Relaxed point defects in SrNb2Se4 (P212121)

Each is one defect in a periodic cell, named by the atoms that it adds and removes. Nearby atoms may have rearranged, and its site needn't be the most stable one. Unless it was free, the lattice is the bulk crystal's, which may come from another functional.

Sr in place of one Nb atom (Nb31Se64Sr17, charge -1, atomic moments summing to 1.5 μB), relaxed in r2SCAN:
112
Lattice="0 0 -14.1477 12.2747 0 -7.0739 0 -15.5415 0" pbc="T T T"
Nb 11.747 -3.892 -20.34
Sr 8.849 -15.5 -18.572
Se 10.803 -13.272 -18.563
Se 10.739 -10.022 -18.565
Se 10.757 -5.55 -18.553
Nb 8.714 -3.885 -18.574
Se 10.795 -2.244 -18.561
Se 7.589 -13.345 -16.835
Nb 9.585 -11.682 -16.825
Se 7.649 -10.012 -16.829
Sr 11.904 -7.831 -16.752
Se 7.734 -5.529 -16.794
Nb 5.649 -3.889 -16.773
Nb 11.782 -3.889 -16.781
Se 7.698 -2.231 -16.802
Sr 5.747 -7.77 -16.748
Nb 6.609 -11.672 -15.055
Se 10.447 -9.875 -15.068
Se 10.477 -13.398 -15.044
Se 4.547 -13.33 -15.034
Se 4.578 -10.01 -15.037
Se 4.6 -5.546 -15.011
Se 10.747 -5.543 -15.015
Nb 2.548 -3.904 -15.017
Nb 8.702 -3.885 -15.016
Se 4.543 -2.238 -15.03
Se 10.711 -2.231 -15.033
Sr 6.535 -0.036 -15.029
Se 1.488 -10.007 -13.371
Se 1.537 -13.348 -13.327
Se 7.614 -13.322 -13.26
Nb 3.57 -11.665 -13.278
Se 7.566 -10.002 -13.272
Se 7.616 -5.512 -13.258
Nb 5.619 -3.868 -13.263
Nb 11.769 -3.867 -13.265
Se 1.519 -2.238 -13.267
Se 7.68 -2.218 -13.253
Nb 9.615 -11.649 -13.245
Sr 3.423 -7.755 -13.221
Sr 9.537 -7.747 -13.215
Se 1.476 -5.532 -13.249
Se 4.696 -13.332 -11.55
Nb 0.573 -11.64 -11.63
Se 4.674 -9.983 -11.565
Sr 2.726 -0.001 -11.582
Sr 8.843 -15.497 -11.512
Se 10.788 -13.29 -11.52
Nb 6.657 -11.655 -11.503
Se 10.725 -10.005 -11.502
Se 4.621 -5.538 -11.488
Se 10.762 -5.536 -11.497
Nb 2.57 -3.88 -11.494
Nb 8.714 -3.88 -11.494
Se 4.665 -2.246 -11.473
Se 10.798 -2.238 -11.477
Se 1.739 -9.845 -10.011
Se 1.627 -13.379 -9.886
Nb 3.663 -11.653 -9.863
Sr 11.912 -7.828 -9.764
Se 7.665 -13.331 -9.727
Nb 9.717 -11.677 -9.747
Se 7.725 -10.016 -9.724
Sr 5.741 -7.818 -9.713
Se 1.584 -5.529 -9.726
Se 7.724 -5.548 -9.738
Nb 5.651 -3.895 -9.71
Nb 11.779 -3.903 -9.711
Se 1.549 -2.221 -9.723
Se 7.694 -2.233 -9.718
Sr 0.386 -15.471 -7.965
Se 4.518 -13.263 -7.956
Se 10.665 -13.324 -7.957
Nb 6.623 -11.662 -7.978
Sr 0.488 -11.54 -7.986
Se 4.56 -10.023 -7.957
Se 10.72 -10.015 -7.967
Se 10.742 -5.572 -7.962
Se 4.606 -5.544 -7.961
Se 10.679 -2.264 -7.961
Se 4.556 -2.248 -7.96
Sr 6.487 -0.006 -7.966
Nb 2.549 -3.89 -7.946
Nb 8.686 -3.913 -7.946
Se 7.651 -13.319 -6.207
Nb 9.695 -11.658 -6.187
Se 7.615 -10.009 -6.214
Sr 9.598 -7.766 -6.178
Sr 3.499 -7.729 -6.168
Se 1.491 -5.524 -6.183
Se 7.622 -5.542 -6.176
Nb 5.629 -3.88 -6.194
Se 1.541 -2.208 -6.188
Se 7.678 -2.223 -6.192
Se 1.603 -13.367 -6.057
Nb 3.617 -11.639 -6.072
Se 1.589 -9.895 -5.945
Sr 2.718 -15.537 -4.362
Se 4.683 -13.327 -4.399
Nb 6.637 -11.652 -4.431
Se 4.64 -9.97 -4.373
Se 4.629 -5.531 -4.405
Nb 2.576 -3.879 -4.427
Se 4.671 -2.247 -4.41
Nb 0.521 -11.646 -4.323
Nb 3.59 -11.681 -2.658
Se 1.592 -5.542 -2.661
Se 1.539 -13.35 -2.624
Se 1.596 -10.026 -2.584
Se 1.545 -2.248 -2.645
Nb 0.492 -11.691 -0.906
Sr 0.347 -0.042 -0.902

Sr in place of one Nb atom (Nb31Se64Sr17, charge -3), relaxed in r2SCAN:
112
Lattice="0 0 -14.1477 12.2747 0 -7.0739 0 -15.5415 0" pbc="T T T"
Nb 11.749 -3.892 -20.341
Sr 8.852 -15.465 -18.558
Se 10.806 -13.282 -18.583
Se 10.733 -10.008 -18.582
Se 10.757 -5.554 -18.556
Nb 8.714 -3.888 -18.575
Se 10.791 -2.243 -18.562
Nb 9.622 -11.682 -16.851
Se 7.604 -13.336 -16.831
Se 7.67 -10.015 -16.821
Sr 5.748 -7.81 -16.758
Se 7.73 -5.535 -16.797
Nb 5.647 -3.894 -16.777
Nb 11.782 -3.891 -16.785
Se 7.696 -2.233 -16.803
Sr 11.903 -7.872 -16.747
Nb 6.606 -11.671 -15.053
Se 10.458 -9.861 -15.062
Se 10.476 -13.43 -15.036
Se 4.542 -13.332 -15.032
Se 4.573 -10.012 -15.034
Se 4.6 -5.555 -15.013
Se 10.749 -5.547 -15.015
Nb 2.551 -3.903 -15.02
Nb 8.704 -3.887 -15.019
Se 4.551 -2.239 -15.034
Se 10.717 -2.235 -15.035
Sr 6.54 -0.009 -15.038
Se 1.521 -13.337 -13.304
Se 7.6 -13.324 -13.257
Nb 3.566 -11.667 -13.277
Nb 9.594 -11.65 -13.259
Se 1.475 -10.019 -13.345
Se 7.552 -9.994 -13.272
Se 1.482 -5.532 -13.252
Se 7.622 -5.514 -13.259
Nb 5.621 -3.871 -13.265
Nb 11.771 -3.869 -13.266
Se 1.523 -2.235 -13.266
Se 7.681 -2.217 -13.257
Sr 3.412 -7.791 -13.209
Sr 9.538 -7.776 -13.218
Sr 2.724 -15.505 -11.575
Nb 0.54 -11.638 -11.584
Sr 8.851 -15.463 -11.525
Se 4.688 -13.322 -11.531
Se 10.797 -13.276 -11.526
Nb 6.653 -11.652 -11.502
Se 4.657 -9.997 -11.548
Se 10.727 -10.016 -11.513
Se 4.619 -5.541 -11.491
Se 10.762 -5.538 -11.499
Nb 2.57 -3.881 -11.494
Nb 8.713 -3.88 -11.495
Se 4.66 -2.244 -11.478
Se 10.795 -2.236 -11.48
Se 1.739 -9.826 -9.978
Se 1.615 -13.395 -9.856
Nb 3.651 -11.651 -9.812
Sr 11.917 -7.858 -9.78
Se 7.667 -13.335 -9.726
Nb 9.716 -11.675 -9.749
Se 7.73 -10.006 -9.725
Sr 5.73 -7.851 -9.717
Se 1.581 -5.531 -9.725
Se 7.719 -5.549 -9.738
Nb 5.651 -3.893 -9.715
Nb 11.779 -3.901 -9.713
Se 1.546 -2.22 -9.724
Se 7.695 -2.227 -9.722
Sr 6.497 -15.522 -7.96
Sr 0.386 -15.441 -7.963
Se 4.537 -13.273 -7.953
Se 10.661 -13.325 -7.962
Nb 6.629 -11.66 -7.977
Sr 0.484 -11.55 -7.992
Se 4.577 -10.015 -7.958
Se 10.722 -10.009 -7.972
Se 10.743 -5.573 -7.966
Se 4.608 -5.544 -7.965
Nb 8.689 -3.91 -7.95
Se 10.687 -2.26 -7.962
Se 4.563 -2.245 -7.962
Nb 2.552 -3.888 -7.949
Se 7.652 -13.317 -6.2
Nb 9.697 -11.655 -6.192
Se 7.614 -10.003 -6.209
Sr 3.5 -7.765 -6.181
Sr 9.601 -7.791 -6.184
Se 1.499 -5.524 -6.186
Se 7.628 -5.542 -6.181
Nb 5.633 -3.881 -6.195
Se 1.543 -2.207 -6.19
Se 7.683 -2.221 -6.191
Se 1.591 -13.382 -6.071
Nb 3.612 -11.632 -6.113
Se 1.559 -9.863 -5.956
Sr 2.723 -15.507 -4.366
Se 4.679 -13.319 -4.413
Nb 6.633 -11.645 -4.418
Se 4.625 -9.973 -4.384
Se 4.627 -5.537 -4.411
Nb 2.577 -3.879 -4.427
Se 4.67 -2.248 -4.412
Nb 0.542 -11.642 -4.32
Nb 3.587 -11.684 -2.657
Se 1.588 -5.541 -2.662
Se 1.539 -13.355 -2.62
Se 1.605 -10.02 -2.576
Se 1.545 -2.242 -2.645
Nb 0.495 -11.691 -0.904
Sr 0.353 -0.012 -0.888

Sr in place of one Nb atom (Nb31Se64Sr17, charge -2, atomic moments summing to 0.7 μB), loosely relaxed in r2SCAN:
112
Lattice="0 0 -14.1477 12.2747 0 -7.0739 0 -15.5415 0" pbc="T T T"
Nb 11.749 -3.891 -20.341
Sr 8.847 -15.479 -18.565
Se 10.803 -13.288 -18.587
Se 10.731 -10.004 -18.588
Se 10.757 -5.552 -18.556
Nb 8.715 -3.887 -18.575
Se 10.792 -2.243 -18.561
Nb 9.623 -11.68 -16.864
Se 7.606 -13.336 -16.831
Se 7.667 -10.016 -16.824
Sr 11.901 -7.855 -16.758
Sr 5.751 -7.796 -16.757
Se 7.733 -5.533 -16.795
Nb 5.648 -3.894 -16.775
Nb 11.782 -3.89 -16.784
Se 7.697 -2.234 -16.803
Nb 6.605 -11.671 -15.052
Se 10.448 -9.873 -15.066
Se 10.473 -13.405 -15.037
Se 4.544 -13.332 -15.028
Se 4.575 -10.008 -15.031
Se 4.6 -5.554 -15.011
Se 10.749 -5.545 -15.017
Nb 2.55 -3.904 -15.018
Nb 8.704 -3.886 -15.018
Se 4.548 -2.24 -15.033
Se 10.715 -2.232 -15.034
Sr 6.535 -0.023 -15.046
Se 1.521 -13.336 -13.301
Se 7.587 -13.328 -13.255
Nb 3.566 -11.666 -13.277
Nb 9.57 -11.65 -13.269
Se 1.476 -10.019 -13.344
Se 7.543 -9.991 -13.269
Se 7.618 -5.512 -13.259
Nb 5.62 -3.87 -13.264
Nb 11.771 -3.869 -13.266
Se 1.523 -2.238 -13.265
Se 7.68 -2.216 -13.256
Sr 3.41 -7.779 -13.205
Sr 9.537 -7.757 -13.227
Se 1.48 -5.532 -13.25
Sr 2.725 -15.522 -11.578
Nb 0.533 -11.637 -11.584
Sr 8.846 -15.483 -11.516
Se 4.681 -13.319 -11.53
Se 10.801 -13.273 -11.543
Nb 6.649 -11.654 -11.498
Se 4.655 -9.997 -11.547
Se 10.736 -10.021 -11.523
Se 4.62 -5.54 -11.49
Se 10.762 -5.538 -11.498
Nb 2.57 -3.881 -11.492
Nb 8.714 -3.879 -11.495
Se 4.663 -2.245 -11.475
Se 10.797 -2.237 -11.479
Se 1.741 -9.817 -9.995
Se 1.619 -13.4 -9.869
Nb 9.721 -11.676 -9.756
Nb 3.65 -11.649 -9.808
Sr 11.914 -7.839 -9.768
Se 7.667 -13.33 -9.727
Se 7.729 -10.013 -9.725
Sr 5.733 -7.836 -9.718
Se 1.581 -5.53 -9.725
Se 7.722 -5.549 -9.739
Nb 5.651 -3.895 -9.712
Nb 11.78 -3.902 -9.712
Se 1.547 -2.22 -9.722
Se 7.694 -2.231 -9.72
Sr 6.496 -15.534 -7.96
Sr 0.384 -15.449 -7.962
Se 4.536 -13.278 -7.958
Se 10.663 -13.324 -7.966
Nb 6.625 -11.661 -7.977
Sr 0.5 -11.543 -8.034
Se 4.579 -10.009 -7.96
Se 10.721 -10.014 -7.975
Se 10.744 -5.572 -7.964
Se 4.606 -5.545 -7.962
Se 10.684 -2.262 -7.961
Se 4.56 -2.247 -7.961
Nb 2.551 -3.889 -7.947
Nb 8.688 -3.912 -7.949
Se 7.65 -13.318 -6.201
Nb 9.698 -11.657 -6.194
Se 7.615 -10.007 -6.209
Sr 3.5 -7.754 -6.175
Sr 9.596 -7.78 -6.186
Se 1.497 -5.525 -6.184
Se 7.625 -5.542 -6.179
Nb 5.63 -3.881 -6.194
Se 1.543 -2.207 -6.189
Se 7.681 -2.224 -6.191
Se 1.599 -13.36 -6.062
Nb 3.627 -11.633 -6.116
Se 1.571 -9.897 -5.95
Sr 2.725 -15.52 -4.367
Se 4.68 -13.319 -4.41
Nb 6.635 -11.647 -4.418
Se 4.632 -9.975 -4.381
Se 4.627 -5.536 -4.409
Nb 2.577 -3.879 -4.426
Se 4.671 -2.249 -4.41
Nb 0.565 -11.646 -4.299
Nb 3.593 -11.682 -2.652
Se 1.591 -5.542 -2.661
Se 1.549 -13.359 -2.606
Se 1.608 -10.02 -2.562
Se 1.546 -2.243 -2.643
Nb 0.492 -11.691 -0.9
Sr 0.35 -0.027 -0.879

Sr in place of one Se atom (Nb32Se63Sr17, charge +2), relaxed in r2SCAN:
112
Lattice="0 0 -14.1477 12.2747 0 -7.0739 0 -15.5415 0" pbc="T T T"
Nb 11.766 -3.889 -20.365
Sr 8.95 -15.5 -18.61
Se 10.788 -9.949 -18.575
Se 10.79 -5.557 -18.583
Nb 8.741 -3.915 -18.595
Se 10.814 -2.27 -18.583
Se 10.874 -13.243 -18.539
Se 7.754 -2.253 -16.865
Se 7.72 -13.277 -16.847
Nb 9.765 -11.623 -16.82
Se 7.728 -9.997 -16.757
Sr 5.755 -7.772 -16.79
Sr 11.871 -7.751 -16.759
Se 7.75 -5.534 -16.794
Nb 5.681 -3.872 -16.801
Nb 11.805 -3.893 -16.804
Se 10.798 -13.303 -15.159
Sr 6.755 -0.041 -15.21
Se 4.609 -2.179 -15.075
Se 10.734 -2.214 -15.114
Se 4.578 -13.365 -15.016
Nb 6.645 -11.693 -15.037
Se 4.578 -10.057 -15.021
Se 10.753 -10.006 -15.001
Se 4.621 -5.494 -15.024
Se 10.756 -5.513 -15.005
Nb 8.712 -3.865 -15.026
Nb 2.566 -3.842 -15.027
Sr 11.684 -15.52 -13.422
Se 7.634 -13.367 -13.269
Nb 9.715 -11.719 -13.284
Se 1.481 -10.028 -13.27
Sr 3.452 -7.737 -13.27
Se 1.516 -5.499 -13.279
Se 7.619 -5.481 -13.262
Nb 5.628 -3.819 -13.253
Nb 11.761 -3.807 -13.276
Se 1.495 -2.203 -13.252
Se 7.694 -2.176 -13.266
Nb 3.541 -11.694 -13.215
Se 7.623 -10.08 -13.245
Sr 9.544 -7.748 -13.24
Se 1.493 -13.347 -13.141
Sr 3.577 -0.077 -13.112
Se 10.731 -13.379 -11.47
Nb 6.605 -11.704 -11.468
Se 10.736 -10.071 -11.506
Se 4.601 -10.003 -11.494
Se 4.622 -5.511 -11.506
Se 10.761 -5.489 -11.515
Nb 8.698 -3.851 -11.498
Nb 2.576 -3.849 -11.501
Se 10.749 -2.17 -11.469
Se 4.488 -13.342 -11.367
Nb 0.582 -11.583 -11.401
Se 4.652 -2.205 -11.409
Sr 8.554 -15.515 -11.338
Sr 11.928 -7.787 -9.777
Se 7.727 -5.54 -9.752
Se 7.616 -13.309 -9.652
Nb 9.696 -11.693 -9.722
Nb 3.504 -11.559 -9.708
Se 7.704 -10.033 -9.747
Se 1.598 -9.896 -9.713
Sr 5.745 -7.773 -9.713
Se 1.609 -5.519 -9.742
Nb 5.639 -3.893 -9.702
Nb 11.788 -3.857 -9.726
Se 7.67 -2.258 -9.667
Se 1.527 -2.204 -9.748
Sr 2.252 -14.799 -9.198
Nb 0.565 -11.606 -8.061
Se 4.548 -13.257 -7.957
Se 10.738 -10.019 -7.981
Se 10.77 -5.558 -7.995
Nb 2.541 -3.857 -7.969
Se 10.657 -2.268 -7.96
Se 4.546 -2.212 -7.972
Se 10.643 -13.305 -7.911
Nb 6.633 -11.621 -7.942
Se 4.584 -9.957 -7.933
Se 4.585 -5.529 -7.948
Nb 8.69 -3.932 -7.941
Sr 6.534 -0.033 -7.838
Se 1.564 -13.374 -6.324
Se 7.665 -13.264 -6.157
Nb 3.548 -11.634 -6.188
Nb 9.715 -11.619 -6.163
Se 1.448 -10.029 -6.186
Se 7.629 -9.961 -6.185
Sr 3.403 -7.712 -6.163
Sr 9.618 -7.723 -6.214
Se 7.606 -5.557 -6.183
Se 1.479 -5.46 -6.18
Nb 5.633 -3.863 -6.202
Se 7.712 -2.245 -6.18
Se 1.557 -2.145 -6.223
Sr 2.806 -15.505 -4.375
Se 4.688 -13.27 -4.448
Nb 0.51 -11.733 -4.443
Nb 6.66 -11.598 -4.408
Se 4.563 -9.989 -4.392
Se 4.618 -5.505 -4.418
Nb 2.584 -3.823 -4.434
Se 4.703 -2.219 -4.424
Nb 3.573 -11.712 -2.656
Se 1.552 -10.096 -2.655
Se 1.606 -5.483 -2.668
Se 1.551 -2.179 -2.656
Se 1.523 -13.38 -2.632
Nb 0.487 -11.712 -0.868
Sr 0.245 -0.035 -0.881

Sr in place of one Se atom (Nb32Se63Sr17, charge -2), relaxed in r2SCAN:
112
Lattice="0 0 -14.1477 12.2747 0 -7.0739 0 -15.5415 0" pbc="T T T"
Nb 11.799 -3.855 -20.326
Se 10.917 -13.248 -18.622
Se 10.743 -9.918 -18.573
Se 10.793 -5.548 -18.561
Sr 8.943 -15.478 -18.51
Nb 8.74 -3.905 -18.544
Se 10.815 -2.253 -18.533
Se 7.675 -13.294 -16.822
Nb 9.746 -11.643 -16.84
Se 7.742 -9.982 -16.8
Sr 5.724 -7.814 -16.841
Sr 11.934 -7.809 -16.798
Se 7.733 -5.578 -16.804
Nb 5.654 -3.918 -16.791
Nb 11.793 -3.902 -16.768
Se 7.703 -2.25 -16.783
Sr 6.415 -15.53 -15.111
Se 10.67 -13.306 -15.072
Nb 6.6 -11.637 -15.076
Se 4.561 -9.956 -15.058
Se 4.579 -5.568 -15.051
Se 4.446 -13.266 -15.005
Se 10.751 -10.028 -15.029
Se 10.774 -5.572 -15.003
Nb 2.534 -3.873 -15.003
Nb 8.696 -3.941 -15.018
Se 4.556 -2.274 -15.047
Se 10.66 -2.264 -15.04
Se 7.604 -13.303 -13.345
Nb 9.689 -11.68 -13.281
Nb 3.44 -11.56 -13.275
Se 7.608 -10.03 -13.272
Se 1.439 -9.901 -13.305
Nb 5.619 -3.915 -13.288
Nb 11.771 -3.849 -13.264
Se 7.638 -2.253 -13.323
Se 1.544 -2.148 -13.257
Sr 9.607 -7.788 -13.24
Sr 3.473 -7.74 -13.237
Se 7.624 -5.567 -13.236
Se 1.499 -5.514 -13.24
Sr 1.374 -14.329 -13.14
Sr 8.557 -15.51 -11.653
Se 10.759 -13.391 -11.55
Se 4.503 -13.331 -11.644
Se 4.67 -2.242 -11.567
Nb 6.615 -11.695 -11.516
Nb 0.597 -11.504 -11.456
Se 10.754 -10.06 -11.498
Se 4.603 -9.988 -11.505
Se 4.62 -5.537 -11.472
Se 10.755 -5.505 -11.488
Nb 2.579 -3.85 -11.504
Nb 8.692 -3.863 -11.503
Se 10.746 -2.167 -11.503
Se 1.531 -13.38 -9.862
Sr 3.638 -0.062 -9.917
Nb 3.575 -11.697 -9.778
Se 7.745 -10.078 -9.764
Se 7.674 -13.373 -9.743
Nb 9.752 -11.727 -9.726
Sr 5.803 -7.817 -9.718
Sr 11.907 -7.793 -9.739
Se 1.617 -5.514 -9.714
Se 7.738 -5.51 -9.72
Nb 5.66 -3.864 -9.728
Nb 11.781 -3.838 -9.71
Se 1.523 -2.208 -9.735
Se 7.699 -2.2 -9.727
Sr 11.747 -15.501 -9.593
Se 1.652 -9.97 -9.645
Se 4.605 -13.379 -7.983
Nb 0.523 -11.707 -8.001
Nb 6.677 -11.697 -7.992
Se 4.616 -10.058 -7.983
Se 10.731 -9.974 -8.007
Se 4.623 -5.52 -7.96
Se 10.766 -5.513 -7.957
Sr 0.28 -0.025 -7.956
Nb 2.566 -3.852 -7.936
Nb 8.71 -3.865 -7.941
Se 4.611 -2.18 -7.931
Se 10.732 -2.2 -7.898
Se 10.839 -13.307 -7.846
Sr 6.79 -0.021 -7.815
Se 1.54 -13.373 -6.223
Se 7.748 -13.274 -6.163
Nb 3.574 -11.691 -6.211
Nb 9.766 -11.6 -6.192
Se 1.48 -10.075 -6.202
Se 7.644 -9.993 -6.248
Sr 3.41 -7.771 -6.245
Sr 9.613 -7.742 -6.204
Se 1.494 -5.497 -6.18
Se 7.643 -5.523 -6.186
Nb 5.646 -3.866 -6.181
Se 1.537 -2.171 -6.18
Se 7.724 -2.235 -6.113
Sr 2.813 -15.484 -4.452
Se 4.607 -9.988 -4.481
Se 4.715 -13.278 -4.435
Nb 0.538 -11.723 -4.418
Nb 6.688 -11.61 -4.436
Se 4.601 -5.539 -4.441
Nb 2.569 -3.846 -4.428
Se 4.688 -2.241 -4.391
Nb 3.58 -11.642 -2.703
Se 1.606 -9.979 -2.749
Se 1.573 -5.495 -2.662
Se 1.605 -13.368 -2.569
Se 1.573 -2.186 -2.629
Nb 0.578 -11.571 -0.95

Sr in place of one Se atom (Nb32Se63Sr17, charge +1, atomic moments summing to 0.8 μB), relaxed in r2SCAN:
112
Lattice="0 0 -14.1477 12.2747 0 -7.0739 0 -15.5415 0" pbc="T T T"
Nb 11.756 -3.88 -20.364
Sr 8.931 -15.492 -18.632
Se 10.79 -9.951 -18.569
Se 10.784 -5.55 -18.578
Nb 8.729 -3.913 -18.6
Se 10.801 -2.261 -18.581
Se 10.881 -13.262 -18.505
Se 7.736 -2.252 -16.869
Se 7.729 -13.285 -16.841
Nb 9.762 -11.62 -16.81
Se 7.729 -9.995 -16.762
Sr 5.752 -7.786 -16.782
Sr 11.887 -7.778 -16.759
Se 7.738 -5.533 -16.8
Nb 5.666 -3.878 -16.803
Nb 11.802 -3.878 -16.803
Se 10.773 -13.313 -15.151
Sr 6.762 -0.035 -15.2
Se 4.604 -2.182 -15.077
Se 10.717 -2.216 -15.106
Se 4.6 -13.367 -15.015
Nb 6.663 -11.693 -15.035
Se 4.593 -10.061 -15.023
Se 10.735 -9.986 -14.991
Se 4.605 -5.497 -15.025
Se 10.742 -5.515 -15.018
Nb 8.696 -3.867 -15.027
Nb 2.554 -3.837 -15.025
Sr 11.703 -15.516 -13.439
Se 7.658 -13.367 -13.266
Nb 9.727 -11.714 -13.276
Sr 3.44 -7.748 -13.275
Se 1.506 -5.491 -13.272
Se 7.607 -5.489 -13.264
Nb 5.614 -3.827 -13.251
Nb 11.748 -3.821 -13.276
Se 7.677 -2.182 -13.26
Nb 3.566 -11.694 -13.216
Se 7.648 -10.073 -13.25
Se 1.497 -10.043 -13.245
Sr 9.556 -7.745 -13.227
Se 1.492 -2.191 -13.244
Se 1.513 -13.363 -13.088
Sr 3.614 -0.076 -13.114
Se 10.753 -13.384 -11.468
Nb 6.644 -11.696 -11.471
Se 10.756 -10.071 -11.495
Se 4.656 -9.971 -11.544
Se 4.6 -5.516 -11.503
Se 10.752 -5.495 -11.505
Nb 8.686 -3.857 -11.498
Nb 2.56 -3.837 -11.487
Se 10.74 -2.176 -11.477
Se 4.544 -13.338 -11.385
Se 4.645 -2.215 -11.403
Sr 8.578 -15.511 -11.341
Nb 0.576 -11.584 -11.342
Sr 11.931 -7.807 -9.763
Se 7.718 -5.546 -9.75
Nb 9.717 -11.699 -9.714
Nb 3.615 -11.52 -9.736
Se 7.732 -10.029 -9.731
Se 1.642 -9.895 -9.686
Sr 5.742 -7.795 -9.714
Se 1.591 -5.512 -9.743
Nb 5.628 -3.904 -9.698
Nb 11.777 -3.856 -9.724
Se 7.653 -2.259 -9.671
Se 1.532 -2.167 -9.724
Se 7.635 -13.312 -9.65
Sr 2.016 -14.48 -9.506
Nb 0.505 -11.596 -8.066
Se 4.52 -13.268 -7.982
Se 10.762 -10.034 -7.963
Se 10.76 -5.556 -7.991
Nb 2.529 -3.864 -7.966
Se 10.648 -2.258 -7.962
Se 4.543 -2.245 -7.958
Se 10.666 -13.314 -7.901
Nb 6.636 -11.629 -7.943
Se 4.618 -9.936 -7.893
Se 4.57 -5.549 -7.95
Nb 8.68 -3.931 -7.944
Sr 6.479 -0.019 -7.86
Se 1.558 -13.363 -6.337
Se 7.67 -13.277 -6.167
Nb 3.559 -11.638 -6.188
Se 1.464 -10.03 -6.176
Se 7.649 -9.98 -6.182
Sr 3.403 -7.734 -6.152
Sr 9.624 -7.737 -6.205
Se 7.606 -5.565 -6.186
Se 1.465 -5.479 -6.182
Nb 5.622 -3.885 -6.199
Se 1.545 -2.169 -6.215
Se 7.687 -2.246 -6.188
Nb 9.731 -11.635 -6.15
Sr 2.799 -15.493 -4.415
Se 4.698 -13.282 -4.449
Nb 0.527 -11.731 -4.431
Nb 6.673 -11.612 -4.407
Se 4.581 -10.001 -4.39
Se 4.605 -5.522 -4.411
Nb 2.569 -3.838 -4.431
Se 4.684 -2.233 -4.431
Nb 3.588 -11.719 -2.653
Se 1.589 -5.485 -2.658
Se 1.543 -2.179 -2.664
Se 1.542 -13.391 -2.626
Se 1.57 -10.1 -2.638
Sr 0.265 -0.034 -0.876
Nb 0.512 -11.724 -0.85

Sr in place of one Se atom (Nb32Se63Sr17, charge -1, atomic moments summing to 0.6 μB), loosely relaxed in r2SCAN:
112
Lattice="0 0 -14.1477 12.2747 0 -7.0739 0 -15.5415 0" pbc="T T T"
Nb 11.801 -3.851 -20.328
Se 10.918 -13.249 -18.616
Se 10.741 -9.921 -18.569
Se 10.794 -5.544 -18.565
Sr 8.941 -15.476 -18.501
Nb 8.741 -3.903 -18.549
Se 10.816 -2.248 -18.537
Se 7.675 -13.294 -16.818
Nb 9.744 -11.646 -16.834
Se 7.74 -9.987 -16.795
Sr 5.731 -7.814 -16.835
Sr 11.934 -7.807 -16.798
Se 7.733 -5.574 -16.81
Nb 5.655 -3.916 -16.794
Nb 11.793 -3.897 -16.77
Se 7.701 -2.251 -16.789
Sr 6.412 -15.529 -15.119
Se 10.669 -13.309 -15.069
Nb 6.598 -11.64 -15.073
Se 4.561 -9.96 -15.053
Se 4.58 -5.565 -15.053
Se 4.556 -2.274 -15.05
Se 4.443 -13.27 -15.002
Se 10.75 -10.031 -15.026
Se 10.769 -5.565 -15.007
Nb 2.535 -3.872 -15.006
Nb 8.691 -3.936 -15.024
Se 10.66 -2.261 -15.042
Se 7.599 -13.306 -13.343
Nb 9.686 -11.684 -13.278
Nb 3.425 -11.564 -13.278
Se 7.606 -10.037 -13.268
Se 1.435 -9.893 -13.299
Nb 5.618 -3.912 -13.29
Nb 11.766 -3.846 -13.264
Se 7.638 -2.251 -13.325
Se 1.544 -2.146 -13.262
Sr 9.598 -7.79 -13.243
Sr 3.471 -7.739 -13.239
Se 7.624 -5.561 -13.241
Se 1.499 -5.511 -13.245
Sr 1.346 -14.332 -13.121
Sr 8.573 -15.507 -11.661
Se 4.491 -13.328 -11.64
Se 4.668 -2.24 -11.571
Se 10.757 -13.388 -11.546
Nb 6.611 -11.7 -11.515
Nb 0.6 -11.5 -11.455
Se 10.753 -10.066 -11.498
Se 4.599 -9.992 -11.504
Se 4.618 -5.533 -11.475
Se 10.755 -5.503 -11.491
Nb 8.693 -3.862 -11.507
Nb 2.576 -3.847 -11.511
Se 10.745 -2.175 -11.505
Se 1.536 -13.371 -9.859
Sr 3.638 -0.062 -9.918
Nb 3.58 -11.696 -9.765
Se 7.741 -10.082 -9.764
Se 7.671 -13.379 -9.741
Nb 9.752 -11.731 -9.726
Sr 5.796 -7.817 -9.72
Sr 11.908 -7.792 -9.734
Se 1.616 -5.509 -9.719
Se 7.734 -5.505 -9.723
Nb 5.656 -3.86 -9.731
Nb 11.781 -3.838 -9.715
Se 1.526 -2.208 -9.74
Se 7.698 -2.197 -9.731
Sr 11.757 -15.501 -9.59
Se 1.653 -9.97 -9.642
Se 4.608 -13.374 -7.976
Nb 0.523 -11.708 -8
Nb 6.677 -11.699 -7.989
Se 4.621 -10.058 -7.976
Se 10.735 -9.983 -8.006
Se 4.622 -5.515 -7.962
Se 10.766 -5.509 -7.959
Sr 0.28 -0.025 -7.971
Nb 8.712 -3.863 -7.943
Nb 2.568 -3.848 -7.943
Se 4.615 -2.185 -7.936
Se 10.736 -2.2 -7.903
Se 10.844 -13.307 -7.846
Sr 6.774 -0.024 -7.809
Se 1.54 -13.378 -6.222
Se 7.749 -13.277 -6.161
Nb 3.581 -11.695 -6.207
Nb 9.77 -11.605 -6.192
Se 1.484 -10.08 -6.2
Se 7.649 -9.999 -6.244
Sr 3.415 -7.771 -6.246
Sr 9.615 -7.742 -6.205
Se 1.497 -5.49 -6.183
Se 7.646 -5.52 -6.189
Nb 5.65 -3.865 -6.185
Se 1.539 -2.168 -6.181
Se 7.728 -2.233 -6.118
Se 4.612 -9.991 -4.479
Sr 2.82 -15.483 -4.441
Se 4.719 -13.28 -4.43
Nb 0.536 -11.726 -4.417
Nb 6.692 -11.613 -4.432
Se 4.606 -5.538 -4.444
Nb 2.574 -3.846 -4.427
Se 4.691 -2.241 -4.396
Nb 3.581 -11.646 -2.7
Se 1.602 -9.988 -2.745
Se 1.574 -5.493 -2.664
Se 1.604 -13.363 -2.569
Se 1.574 -2.19 -2.632
Nb 0.586 -11.572 -0.937
